Relaxed structures from a DFT study of Ag at the Σ17 (410)[001] symmetric tilt grain boundary in fcc Cu

They can include metastable forms and reference structures, such as a clean host or a free molecule. Learned potentials proposed many of the starting structures, and made any amorphous part.

A periodic cell (AgCu161), relaxed in r2SCAN with the first 27 atoms held:
162
Lattice="5.3635 -7.3714 0 5.3635 7.3714 0 0 0 23.923" pbc="T T T"
Cu 3.576 -4.219 0
Cu 7.151 -4.219 0
Cu 1.788 -2.368 0
Cu 5.363 -2.368 0
Cu 8.939 -2.368 0
Cu 3.576 -0.563 0
Cu 7.151 -0.563 0
Cu 5.363 3.152 0
Cu 5.363 6.808 0
Cu 5.363 -5.794 1.153
Cu 3.576 1.577 1.153
Cu 7.151 1.577 1.153
Cu 1.788 -0.205 1.53
Cu 5.363 -0.205 1.53
Cu 8.939 -0.205 1.53
Cu 3.576 -2.046 1.851
Cu 7.151 -2.046 1.851
Cu 5.363 5.325 1.851
Cu 3.576 -2.046 22.072
Cu 7.151 -2.046 22.072
Cu 5.363 5.325 22.072
Cu 1.788 -0.205 22.393
Cu 5.363 -0.205 22.393
Cu 8.939 -0.205 22.393
Cu 5.363 -5.794 22.77
Cu 3.576 1.577 22.77
Cu 7.151 1.577 22.77
Cu 5.365 -3.664 2.187
Cu 3.575 3.707 2.188
Cu 7.151 3.707 2.185
Cu 1.788 2.001 2.73
Cu 5.362 2.002 2.725
Cu 8.941 2.002 2.724
Cu 5.366 -7.186 3.196
Cu 3.575 0.185 3.196
Cu 7.152 0.183 3.193
Cu 1.79 -1.561 3.6
Cu 5.365 -1.561 3.601
Cu 8.942 -1.561 3.602
Cu 3.577 -3.264 4.009
Cu 7.153 -3.262 4.016
Cu 5.365 4.108 4.009
Cu 5.366 -4.98 4.425
Cu 3.577 2.391 4.425
Cu 7.153 2.387 4.414
Cu 1.791 0.636 4.883
Cu 5.366 0.637 4.872
Cu 8.942 0.638 4.872
Cu 3.576 -1.116 5.331
Cu 7.156 -1.111 5.329
Cu 5.371 6.256 5.331
Cu 5.361 -2.841 5.757
Cu 3.588 4.53 5.757
Cu 7.156 4.523 5.75
Cu 3.573 -4.57 6.159
Cu 7.156 -4.569 6.168
Cu 5.378 2.801 6.159
Cu 5.365 -6.301 6.586
Cu 3.586 1.069 6.586
Cu 7.157 1.078 6.587
Cu 1.795 -0.686 7.049
Cu 5.367 -0.663 7.031
Cu 8.95 -0.663 7.031
Cu 3.56 -2.427 7.495
Cu 7.159 -2.418 7.473
Cu 5.395 4.943 7.494
Cu 5.348 -4.155 7.892
Cu 3.608 3.215 7.891
Cu 7.16 3.231 7.923
Cu 1.796 1.478 8.303
Cu 5.378 1.526 8.327
Cu 8.94 1.526 8.328
Cu 3.584 -0.224 8.746
Cu 7.16 -0.216 8.732
Cu 5.373 7.146 8.746
Cu 5.346 -2.021 9.133
Cu 8.977 -2.022 9.131
Cu 1.798 -2.026 9.252
Cu 7.16 -3.827 9.573
Cu 3.583 -3.728 9.749
Cu 5.375 3.643 9.747
Cu 5.364 -5.354 10.08
Cu 3.592 2.018 10.08
Cu 7.16 2.023 10.097
Cu 1.798 0.181 10.433
Cu 5.374 0.206 10.415
Cu 8.949 0.206 10.414
Cu 3.641 -1.6 10.819
Cu 5.318 5.771 10.818
Ag 7.164 -1.767 10.907
Cu 1.796 2.419 11.919
Cu 7.161 4.221 11.892
Cu 5.374 -6.8 11.954
Cu 3.585 0.572 11.955
Cu 7.161 0.568 11.979
Cu 5.387 2.358 11.958
Cu 8.933 2.357 11.958
Cu 5.284 -3.189 12.27
Cu 3.671 4.182 12.274
Cu 3.522 -1.552 13.13
Cu 5.436 5.818 13.13
Cu 7.159 -1.518 13.295
Cu 5.358 0.214 13.513
Cu 8.962 0.212 13.513
Cu 1.796 0.25 13.501
Cu 5.364 -5.325 13.824
Cu 3.592 2.047 13.825
Cu 7.16 2.028 13.837
Cu 3.552 -3.705 14.177
Cu 7.159 -3.713 14.174
Cu 5.403 3.665 14.178
Cu 5.32 -1.996 14.732
Cu 8.999 -1.997 14.732
Cu 1.796 -1.981 14.755
Cu 3.57 -0.176 15.191
Cu 7.158 -0.147 15.236
Cu 5.383 7.194 15.191
Cu 1.794 1.563 15.597
Cu 5.363 1.559 15.6
Cu 8.954 1.559 15.6
Cu 5.368 -4.115 16
Cu 7.159 3.249 16.007
Cu 3.585 3.257 16
Cu 3.572 -2.4 16.434
Cu 7.158 -2.39 16.394
Cu 5.38 4.971 16.434
Cu 1.793 -0.637 16.892
Cu 5.359 -0.642 16.881
Cu 8.954 -0.642 16.88
Cu 5.372 -6.264 17.336
Cu 3.577 1.108 17.337
Cu 7.156 1.112 17.352
Cu 7.156 -4.534 17.75
Cu 3.584 -4.542 17.759
Cu 5.365 2.83 17.759
Cu 5.37 -2.819 18.154
Cu 7.155 4.547 18.167
Cu 3.576 4.552 18.154
Cu 3.578 -1.091 18.591
Cu 7.155 -1.092 18.578
Cu 5.368 6.28 18.59
Cu 1.791 0.661 19.048
Cu 5.364 0.657 19.046
Cu 8.945 0.656 19.046
Cu 5.368 -4.96 19.501
Cu 3.575 2.411 19.501
Cu 7.153 2.411 19.506
Cu 3.58 -3.246 19.909
Cu 7.153 -3.245 19.907
Cu 5.362 4.125 19.909
Cu 1.789 -1.548 20.319
Cu 5.367 -1.548 20.315
Cu 8.939 -1.548 20.315
Cu 5.365 -7.176 20.728
Cu 3.577 0.196 20.728
Cu 7.153 0.194 20.725
Cu 1.789 2.013 21.2
Cu 5.363 2.012 21.197
Cu 8.941 2.012 21.197
Cu 5.365 -3.658 21.736
Cu 3.576 3.713 21.736
Cu 7.152 3.713 21.736

A periodic cell (AgCu161), relaxed in r2SCAN with the first 27 atoms held:
162
Lattice="5.3635 -7.3714 0 5.3635 7.3714 0 0 0 23.923" pbc="T T T"
Cu 3.576 -4.219 0
Cu 7.151 -4.219 0
Cu 1.788 -2.368 0
Cu 5.363 -2.368 0
Cu 8.939 -2.368 0
Cu 3.576 -0.563 0
Cu 7.151 -0.563 0
Cu 5.363 3.152 0
Cu 5.363 6.808 0
Cu 5.363 -5.794 1.153
Cu 3.576 1.577 1.153
Cu 7.151 1.577 1.153
Cu 1.788 -0.205 1.53
Cu 5.363 -0.205 1.53
Cu 8.939 -0.205 1.53
Cu 3.576 -2.046 1.851
Cu 7.151 -2.046 1.851
Cu 5.363 5.325 1.851
Cu 3.576 -2.046 22.072
Cu 7.151 -2.046 22.072
Cu 5.363 5.325 22.072
Cu 1.788 -0.205 22.393
Cu 5.363 -0.205 22.393
Cu 8.939 -0.205 22.393
Cu 5.363 -5.794 22.77
Cu 3.576 1.577 22.77
Cu 7.151 1.577 22.77
Cu 5.364 -3.662 2.188
Cu 3.576 3.71 2.187
Cu 7.151 3.71 2.186
Cu 1.788 2.005 2.728
Cu 5.364 2.006 2.726
Cu 8.939 2.005 2.728
Cu 5.364 -7.182 3.198
Cu 3.575 0.189 3.197
Cu 7.153 0.189 3.197
Cu 1.788 -1.554 3.603
Cu 5.366 -1.554 3.602
Cu 8.943 -1.554 3.603
Cu 3.574 -3.254 4.011
Cu 7.155 -3.254 4.011
Cu 5.365 4.117 4.014
Cu 5.365 -4.972 4.423
Cu 3.58 2.4 4.422
Cu 7.151 2.4 4.421
Cu 1.79 0.646 4.882
Cu 5.366 0.645 4.876
Cu 8.942 0.646 4.882
Cu 3.575 -1.105 5.335
Cu 7.16 -1.105 5.335
Cu 5.367 6.271 5.341
Cu 5.368 -2.831 5.748
Cu 3.584 4.543 5.761
Cu 7.152 4.543 5.761
Cu 3.575 -4.551 6.157
Cu 7.162 -4.552 6.157
Cu 5.368 2.818 6.165
Cu 5.369 -6.279 6.592
Cu 3.586 1.089 6.585
Cu 7.152 1.089 6.584
Cu 5.37 -0.67 7.034
Cu 1.796 -0.655 7.054
Cu 8.944 -0.655 7.054
Cu 3.581 -2.416 7.498
Cu 7.161 -2.416 7.498
Cu 5.371 4.966 7.506
Cu 5.372 -4.115 7.887
Cu 3.591 3.242 7.911
Cu 7.151 3.242 7.911
Cu 5.37 1.532 8.325
Cu 1.805 1.554 8.308
Cu 8.937 1.554 8.307
Cu 3.615 -0.216 8.722
Cu 7.129 -0.215 8.721
Cu 5.373 7.177 8.745
Cu 1.8 -2.016 9.199
Cu 5.373 -2.029 9.215
Cu 8.946 -2.015 9.2
Cu 3.559 -3.71 9.735
Cu 7.186 -3.711 9.736
Cu 5.372 3.633 9.726
Cu 5.372 -5.271 10.023
Cu 3.596 2.029 10.088
Cu 7.148 2.029 10.088
Cu 1.855 0.196 10.337
Cu 8.892 0.196 10.336
Cu 5.373 0.192 10.438
Cu 3.587 -1.589 10.804
Cu 7.16 -1.588 10.804
Cu 5.375 5.725 10.784
Ag 5.372 -6.797 11.958
Cu 5.372 -3.157 11.96
Cu 3.563 0.558 11.958
Cu 7.183 0.558 11.958
Cu 1.86 2.439 11.96
Cu 5.372 2.362 11.959
Cu 8.884 2.441 11.96
Cu 3.609 4.235 11.959
Cu 7.134 4.236 11.964
Cu 3.586 -1.592 13.116
Cu 7.16 -1.591 13.116
Cu 5.371 5.724 13.136
Cu 5.372 0.192 13.479
Cu 1.853 0.197 13.581
Cu 8.89 0.198 13.582
Cu 3.597 2.027 13.83
Cu 7.147 2.028 13.83
Cu 5.371 -5.273 13.896
Cu 3.558 -3.713 14.187
Cu 7.185 -3.713 14.187
Cu 5.371 3.631 14.195
Cu 1.798 -2.016 14.721
Cu 5.372 -2.03 14.705
Cu 8.944 -2.015 14.722
Cu 3.614 -0.216 15.198
Cu 7.127 -0.216 15.198
Cu 5.371 7.175 15.173
Cu 5.37 1.53 15.596
Cu 1.805 1.552 15.614
Cu 8.936 1.552 15.614
Cu 5.37 -4.117 16.033
Cu 3.591 3.24 16.008
Cu 7.15 3.24 16.009
Cu 3.58 -2.416 16.422
Cu 7.16 -2.416 16.422
Cu 5.37 4.966 16.414
Cu 1.795 -0.655 16.868
Cu 5.369 -0.671 16.888
Cu 8.943 -0.655 16.868
Cu 5.369 -6.281 17.329
Cu 3.586 1.087 17.336
Cu 7.151 1.087 17.337
Cu 3.575 -4.552 17.765
Cu 7.162 -4.552 17.764
Cu 5.368 2.818 17.756
Cu 5.367 -2.832 18.173
Cu 3.583 4.542 18.16
Cu 7.151 4.542 18.16
Cu 3.575 -1.104 18.586
Cu 7.159 -1.104 18.586
Cu 5.367 6.271 18.58
Cu 1.791 0.645 19.039
Cu 5.366 0.644 19.045
Cu 8.942 0.645 19.039
Cu 5.366 -4.973 19.499
Cu 3.58 2.399 19.501
Cu 7.151 2.4 19.501
Cu 3.574 -3.253 19.912
Cu 7.155 -3.254 19.911
Cu 5.365 4.118 19.909
Cu 1.787 -1.554 20.317
Cu 5.365 -1.553 20.319
Cu 8.942 -1.554 20.317
Cu 5.365 -7.182 20.725
Cu 3.576 0.189 20.726
Cu 7.154 0.189 20.726
Cu 1.789 2.005 21.195
Cu 5.364 2.006 21.196
Cu 8.94 2.005 21.195
Cu 5.364 -3.662 21.734
Cu 3.576 3.71 21.735
Cu 7.151 3.71 21.735

A slab (AgCu161), relaxed in r2SCAN with the first 27 atoms held:
162
Lattice="5.3635 -7.3714 0 5.3635 7.3714 0 0 0 35.94" pbc="T T F"
Cu 3.577 -2.036 16.774
Cu 7.152 -2.036 16.774
Cu 5.364 5.335 16.774
Cu 1.789 -0.191 17.088
Cu 5.364 -0.191 17.088
Cu 8.94 -0.191 17.088
Cu 5.364 -5.777 17.466
Cu 3.577 1.594 17.466
Cu 7.152 1.594 17.466
Cu 3.577 -4.198 18.611
Cu 7.152 -4.198 18.611
Cu 1.789 -2.352 18.621
Cu 5.364 -2.352 18.621
Cu 8.94 -2.352 18.621
Cu 3.577 -0.542 18.62
Cu 7.152 -0.542 18.62
Cu 5.364 3.173 18.611
Cu 5.364 6.829 18.62
Cu 5.364 -5.769 19.77
Cu 3.577 1.602 19.77
Cu 7.152 1.602 19.77
Cu 1.789 -0.186 20.148
Cu 5.364 -0.186 20.148
Cu 8.94 -0.186 20.148
Cu 3.577 -2.028 20.471
Cu 7.152 -2.028 20.471
Cu 5.364 5.343 20.471
Cu 5.375 -6.65 6.474
Cu 3.587 0.722 6.474
Cu 7.162 0.722 6.474
Cu 1.799 2.41 6.862
Cu 5.375 2.41 6.862
Cu 8.95 2.409 6.862
Cu 5.374 -3.242 7.257
Cu 3.586 4.129 7.257
Cu 7.162 4.129 7.257
Cu 3.587 -1.517 7.618
Cu 7.162 -1.517 7.618
Cu 5.375 5.855 7.619
Cu 1.798 0.189 8.033
Cu 5.374 0.189 8.033
Cu 8.95 0.189 8.033
Cu 5.374 -5.394 8.532
Cu 3.586 1.977 8.532
Cu 7.162 1.977 8.531
Cu 3.587 -3.64 8.948
Cu 7.162 -3.64 8.949
Cu 5.375 3.731 8.948
Cu 1.8 -1.916 9.368
Cu 5.375 -1.916 9.368
Cu 8.951 -1.916 9.368
Cu 3.587 -0.195 9.807
Cu 7.162 -0.195 9.807
Cu 5.375 7.176 9.807
Cu 1.798 1.534 10.246
Cu 5.374 1.534 10.246
Cu 8.95 1.534 10.246
Cu 5.375 -4.101 10.68
Cu 3.587 3.27 10.68
Cu 7.163 3.27 10.68
Cu 3.586 -2.369 11.111
Cu 7.162 -2.369 11.111
Cu 5.374 5.003 11.111
Cu 1.797 -0.636 11.545
Cu 5.372 -0.636 11.545
Cu 8.948 -0.636 11.545
Cu 5.371 -6.27 11.991
Cu 3.583 1.102 11.991
Cu 7.159 1.101 11.991
Cu 3.583 -4.539 12.422
Cu 7.159 -4.539 12.422
Cu 5.371 2.832 12.422
Cu 5.37 -2.812 12.843
Cu 3.582 4.559 12.843
Cu 7.158 4.559 12.843
Cu 3.581 -1.081 13.275
Cu 7.156 -1.081 13.275
Cu 5.369 6.291 13.274
Cu 1.792 0.663 13.717
Cu 5.368 0.663 13.717
Cu 8.943 0.663 13.717
Cu 5.368 -4.96 14.172
Cu 3.58 2.412 14.172
Cu 7.156 2.412 14.173
Cu 3.579 -3.24 14.591
Cu 7.154 -3.24 14.591
Cu 5.367 4.131 14.591
Cu 1.791 -1.538 15.008
Cu 5.367 -1.538 15.008
Cu 8.942 -1.538 15.008
Cu 5.366 -7.165 15.417
Cu 3.578 0.206 15.417
Cu 7.154 0.206 15.417
Cu 1.79 2.018 15.879
Cu 5.366 2.018 15.879
Cu 8.941 2.018 15.879
Cu 5.365 -3.648 16.42
Cu 3.577 3.723 16.42
Cu 7.153 3.723 16.42
Cu 5.364 -3.642 20.821
Cu 3.577 3.729 20.821
Cu 7.152 3.729 20.821
Cu 1.79 2.024 21.355
Cu 5.365 2.024 21.357
Cu 8.94 2.024 21.357
Cu 5.364 -7.158 21.82
Cu 3.578 0.213 21.82
Cu 7.153 0.213 21.818
Cu 1.789 -1.531 22.236
Cu 5.365 -1.532 22.234
Cu 8.941 -1.532 22.234
Cu 3.575 -3.234 22.647
Cu 7.152 -3.234 22.646
Cu 5.366 4.138 22.647
Cu 5.364 -4.95 23.062
Cu 3.579 2.421 23.062
Cu 7.153 2.419 23.065
Cu 1.791 0.673 23.514
Cu 5.369 0.671 23.517
Cu 8.94 0.671 23.517
Cu 3.582 -1.072 23.967
Cu 7.156 -1.072 23.964
Cu 5.365 6.299 23.968
Cu 5.368 -2.803 24.399
Cu 3.582 4.569 24.399
Cu 7.157 4.568 24.404
Cu 3.58 -4.526 24.814
Cu 7.158 -4.524 24.811
Cu 5.373 2.845 24.815
Cu 5.367 -6.254 25.239
Cu 3.585 1.118 25.239
Cu 7.158 1.113 25.253
Cu 1.795 -0.627 25.687
Cu 5.376 -0.625 25.699
Cu 8.941 -0.625 25.699
Cu 3.583 -2.36 26.141
Cu 7.159 -2.355 26.137
Cu 5.37 5.011 26.141
Cu 5.369 -4.076 26.563
Cu 3.585 3.295 26.563
Cu 7.159 3.293 26.574
Cu 1.794 1.569 26.966
Cu 5.371 1.575 26.98
Cu 8.945 1.575 26.98
Cu 3.578 -0.178 27.394
Cu 7.158 -0.189 27.438
Cu 5.375 7.193 27.394
Cu 1.794 -1.973 27.905
Cu 5.372 -1.964 27.901
Cu 8.943 -1.964 27.902
Cu 3.588 -3.679 28.324
Cu 7.158 -3.695 28.292
Cu 5.366 3.692 28.324
Cu 5.384 -5.393 28.671
Cu 3.568 1.979 28.672
Cu 7.158 1.973 28.681
Cu 1.795 0.254 29.067
Cu 5.332 0.291 29.071
Cu 8.985 0.29 29.071
Cu 3.584 -1.434 29.458
Cu 5.369 5.937 29.457
Ag 7.157 -1.469 29.771

A slab (AgCu162), relaxed in r2SCAN with the first 27 atoms held:
163
Lattice="5.3635 -7.3714 0 5.3635 7.3714 0 0 0 35.94" pbc="T T F"
Cu 3.577 -2.036 16.774
Cu 7.152 -2.036 16.774
Cu 5.364 5.335 16.774
Cu 1.789 -0.191 17.088
Cu 5.364 -0.191 17.088
Cu 8.94 -0.191 17.088
Cu 5.364 -5.777 17.466
Cu 3.577 1.594 17.466
Cu 7.152 1.594 17.466
Cu 3.577 -4.198 18.611
Cu 7.152 -4.198 18.611
Cu 1.789 -2.352 18.621
Cu 5.364 -2.352 18.621
Cu 8.94 -2.352 18.621
Cu 3.577 -0.542 18.62
Cu 7.152 -0.542 18.62
Cu 5.364 3.173 18.611
Cu 5.364 6.829 18.62
Cu 5.364 -5.769 19.77
Cu 3.577 1.602 19.77
Cu 7.152 1.602 19.77
Cu 1.789 -0.186 20.148
Cu 5.364 -0.186 20.148
Cu 8.94 -0.186 20.148
Cu 3.577 -2.028 20.471
Cu 7.152 -2.028 20.471
Cu 5.364 5.343 20.471
Cu 5.374 -6.651 6.474
Cu 3.587 0.721 6.474
Cu 7.162 0.721 6.474
Cu 1.799 2.409 6.862
Cu 5.374 2.409 6.861
Cu 8.95 2.409 6.862
Cu 5.374 -3.243 7.257
Cu 3.586 4.128 7.256
Cu 7.162 4.128 7.256
Cu 3.587 -1.517 7.618
Cu 7.162 -1.517 7.619
Cu 5.374 5.854 7.618
Cu 1.798 0.188 8.033
Cu 5.374 0.189 8.033
Cu 8.949 0.188 8.033
Cu 5.374 -5.395 8.531
Cu 3.586 1.977 8.531
Cu 7.162 1.977 8.531
Cu 3.586 -3.641 8.948
Cu 7.162 -3.641 8.948
Cu 5.374 3.73 8.947
Cu 1.8 -1.917 9.367
Cu 5.375 -1.916 9.368
Cu 8.951 -1.917 9.367
Cu 3.587 -0.196 9.806
Cu 7.162 -0.196 9.806
Cu 5.374 7.176 9.806
Cu 1.798 1.533 10.245
Cu 5.374 1.533 10.246
Cu 8.949 1.533 10.246
Cu 5.374 -4.102 10.679
Cu 3.587 3.27 10.679
Cu 7.162 3.27 10.679
Cu 3.586 -2.37 11.111
Cu 7.162 -2.37 11.111
Cu 5.374 5.002 11.11
Cu 1.797 -0.636 11.544
Cu 5.372 -0.636 11.544
Cu 8.948 -0.636 11.544
Cu 5.371 -6.271 11.99
Cu 3.583 1.101 11.991
Cu 7.158 1.101 11.991
Cu 3.582 -4.54 12.421
Cu 7.159 -4.54 12.421
Cu 5.371 2.831 12.422
Cu 5.369 -2.812 12.842
Cu 3.582 4.559 12.842
Cu 7.157 4.559 12.842
Cu 3.58 -1.081 13.274
Cu 7.156 -1.081 13.274
Cu 5.368 6.29 13.274
Cu 1.792 0.662 13.716
Cu 5.367 0.662 13.717
Cu 8.944 0.662 13.716
Cu 5.368 -4.96 14.171
Cu 3.579 2.412 14.172
Cu 7.156 2.412 14.173
Cu 3.579 -3.24 14.59
Cu 7.154 -3.24 14.59
Cu 5.367 4.131 14.592
Cu 1.791 -1.538 15.008
Cu 5.366 -1.538 15.007
Cu 8.942 -1.538 15.007
Cu 5.366 -7.165 15.416
Cu 3.578 0.207 15.416
Cu 7.154 0.207 15.416
Cu 1.79 2.018 15.878
Cu 5.365 2.017 15.878
Cu 8.941 2.018 15.878
Cu 5.365 -3.648 16.421
Cu 3.577 3.723 16.42
Cu 7.153 3.723 16.419
Cu 5.364 -3.643 20.822
Cu 3.577 3.73 20.821
Cu 7.151 3.729 20.821
Cu 1.789 2.025 21.355
Cu 5.365 2.023 21.358
Cu 8.941 2.024 21.356
Cu 5.364 -7.158 21.818
Cu 3.577 0.212 21.82
Cu 7.153 0.212 21.82
Cu 1.789 -1.532 22.236
Cu 5.365 -1.532 22.232
Cu 8.94 -1.532 22.235
Cu 3.575 -3.234 22.648
Cu 7.153 -3.234 22.648
Cu 5.364 4.137 22.651
Cu 5.365 -4.951 23.065
Cu 3.579 2.419 23.061
Cu 7.15 2.42 23.061
Cu 1.791 0.673 23.514
Cu 5.366 0.667 23.519
Cu 8.941 0.673 23.515
Cu 3.579 -1.075 23.969
Cu 7.154 -1.075 23.969
Cu 5.368 6.3 23.965
Cu 5.368 -2.804 24.397
Cu 3.581 4.565 24.404
Cu 7.155 4.565 24.404
Cu 3.577 -4.526 24.815
Cu 7.161 -4.526 24.814
Cu 5.369 2.842 24.821
Cu 5.369 -6.252 25.244
Cu 3.584 1.117 25.24
Cu 7.155 1.117 25.24
Cu 1.794 -0.624 25.687
Cu 5.37 -0.633 25.701
Cu 8.946 -0.624 25.687
Cu 3.579 -2.368 26.146
Cu 7.162 -2.367 26.145
Cu 5.37 5.012 26.134
Cu 5.37 -4.083 26.56
Cu 3.585 3.288 26.579
Cu 7.155 3.287 26.579
Cu 1.794 1.576 26.98
Cu 5.37 1.562 26.989
Cu 8.945 1.576 26.979
Cu 3.575 -0.179 27.398
Cu 7.165 -0.178 27.399
Cu 5.37 7.207 27.397
Cu 1.782 -1.958 27.892
Cu 8.957 -1.959 27.892
Cu 5.369 -1.946 27.881
Cu 3.542 -3.691 28.343
Cu 7.197 -3.691 28.342
Cu 5.37 3.695 28.323
Cu 5.369 -5.404 28.71
Cu 3.596 1.952 28.689
Cu 7.144 1.952 28.69
Cu 5.37 0.24 29.091
Cu 1.794 0.261 29.072
Cu 8.946 0.261 29.073
Cu 3.55 -1.433 29.482
Cu 7.19 -1.433 29.482
Cu 5.369 5.947 29.456
Ag 5.37 -3.205 30.185

A slab (AgCu161), relaxed in r2SCAN with the first 27 atoms held:
162
Lattice="5.3635 -7.3714 0 5.3635 7.3714 0 0 0 35.94" pbc="T T F"
Cu 3.577 -2.036 16.774
Cu 7.152 -2.036 16.774
Cu 5.364 5.335 16.774
Cu 1.789 -0.191 17.088
Cu 5.364 -0.191 17.088
Cu 8.94 -0.191 17.088
Cu 5.364 -5.777 17.466
Cu 3.577 1.594 17.466
Cu 7.152 1.594 17.466
Cu 3.577 -4.198 18.611
Cu 7.152 -4.198 18.611
Cu 1.789 -2.352 18.621
Cu 5.364 -2.352 18.621
Cu 8.94 -2.352 18.621
Cu 3.577 -0.542 18.62
Cu 7.152 -0.542 18.62
Cu 5.364 3.173 18.611
Cu 5.364 6.829 18.62
Cu 5.364 -5.769 19.77
Cu 3.577 1.602 19.77
Cu 7.152 1.602 19.77
Cu 1.789 -0.186 20.148
Cu 5.364 -0.186 20.148
Cu 8.94 -0.186 20.148
Cu 3.577 -2.028 20.471
Cu 7.152 -2.028 20.471
Cu 5.364 5.343 20.471
Cu 5.374 -6.627 6.459
Cu 3.614 0.689 6.47
Cu 7.134 0.69 6.47
Cu 1.867 2.363 6.838
Cu 8.881 2.364 6.837
Ag 5.375 -3.164 6.924
Cu 5.374 2.398 6.858
Cu 3.599 4.128 7.254
Cu 7.148 4.128 7.254
Cu 3.519 -1.482 7.646
Cu 7.23 -1.481 7.645
Cu 5.374 5.867 7.618
Cu 1.783 0.206 8.041
Cu 5.374 0.171 8.047
Cu 8.965 0.207 8.041
Cu 5.373 -5.372 8.508
Cu 3.598 1.968 8.534
Cu 7.149 1.968 8.534
Cu 3.58 -3.642 8.929
Cu 7.168 -3.642 8.929
Cu 5.374 3.728 8.948
Cu 1.785 -1.915 9.377
Cu 5.375 -1.926 9.356
Cu 8.966 -1.915 9.377
Cu 3.581 -0.194 9.817
Cu 7.167 -0.194 9.818
Cu 5.374 7.19 9.812
Cu 1.795 1.543 10.242
Cu 8.953 1.543 10.242
Cu 5.374 1.531 10.251
Cu 5.375 -4.098 10.666
Cu 3.587 3.269 10.678
Cu 7.161 3.269 10.678
Cu 3.586 -2.372 11.102
Cu 7.163 -2.372 11.102
Cu 5.374 5.004 11.116
Cu 1.794 -0.632 11.548
Cu 5.372 -0.639 11.541
Cu 8.95 -0.631 11.548
Cu 5.371 -6.265 11.994
Cu 3.581 1.103 11.993
Cu 7.161 1.104 11.993
Cu 3.584 -4.538 12.421
Cu 7.157 -4.538 12.421
Cu 5.371 2.833 12.421
Cu 5.369 -2.813 12.838
Cu 3.58 4.56 12.841
Cu 7.159 4.56 12.841
Cu 3.581 -1.082 13.271
Cu 7.155 -1.081 13.271
Cu 5.368 6.292 13.277
Cu 1.792 0.664 13.719
Cu 5.367 0.663 13.714
Cu 8.943 0.664 13.719
Cu 5.367 -4.959 14.175
Cu 3.58 2.413 14.173
Cu 7.155 2.413 14.173
Cu 3.579 -3.24 14.591
Cu 7.153 -3.24 14.59
Cu 5.367 4.132 14.59
Cu 1.792 -1.538 15.007
Cu 5.366 -1.539 15.006
Cu 8.941 -1.538 15.007
Cu 5.366 -7.165 15.418
Cu 3.579 0.206 15.416
Cu 7.153 0.206 15.416
Cu 1.79 2.019 15.88
Cu 5.365 2.018 15.878
Cu 8.941 2.019 15.88
Cu 5.365 -3.648 16.421
Cu 3.578 3.723 16.42
Cu 7.152 3.723 16.42
Cu 5.364 -3.642 20.82
Cu 3.576 3.729 20.821
Cu 7.152 3.73 20.821
Cu 1.789 2.025 21.355
Cu 5.365 2.025 21.356
Cu 8.941 2.025 21.355
Cu 5.365 -7.158 21.819
Cu 3.577 0.213 21.819
Cu 7.153 0.213 21.819
Cu 1.789 -1.532 22.236
Cu 5.365 -1.532 22.236
Cu 8.94 -1.532 22.236
Cu 3.577 -3.234 22.648
Cu 7.152 -3.234 22.648
Cu 5.364 4.138 22.648
Cu 5.365 -4.951 23.063
Cu 3.577 2.421 23.063
Cu 7.153 2.421 23.063
Cu 1.791 0.673 23.514
Cu 5.367 0.673 23.514
Cu 8.942 0.673 23.514
Cu 3.579 -1.072 23.967
Cu 7.155 -1.072 23.967
Cu 5.367 6.299 23.967
Cu 5.369 -2.804 24.403
Cu 3.581 4.567 24.403
Cu 7.156 4.567 24.403
Cu 3.582 -4.525 24.816
Cu 7.157 -4.525 24.816
Cu 5.37 2.846 24.816
Cu 5.37 -6.253 25.243
Cu 3.582 1.118 25.243
Cu 7.158 1.118 25.243
Cu 1.794 -0.625 25.692
Cu 5.37 -0.625 25.692
Cu 8.946 -0.625 25.692
Cu 3.583 -2.361 26.141
Cu 7.158 -2.361 26.141
Cu 5.37 5.011 26.141
Cu 5.37 -4.079 26.573
Cu 3.583 3.292 26.573
Cu 7.158 3.292 26.573
Cu 1.794 1.574 26.981
Cu 5.37 1.574 26.981
Cu 8.945 1.574 26.981
Cu 3.582 -0.177 27.397
Cu 7.157 -0.178 27.397
Cu 5.37 7.194 27.397
Cu 1.794 -1.97 27.903
Cu 5.369 -1.97 27.903
Cu 8.945 -1.97 27.903
Cu 3.582 -3.679 28.323
Cu 7.158 -3.679 28.323
Cu 5.37 3.693 28.323
Cu 5.369 -5.403 28.679
Cu 3.581 1.969 28.68
Cu 7.157 1.969 28.679
Cu 1.794 0.255 29.068
Cu 5.37 0.255 29.068
Cu 8.946 0.255 29.068
Cu 3.582 -1.431 29.456
Cu 7.157 -1.431 29.456
Cu 5.37 5.94 29.456
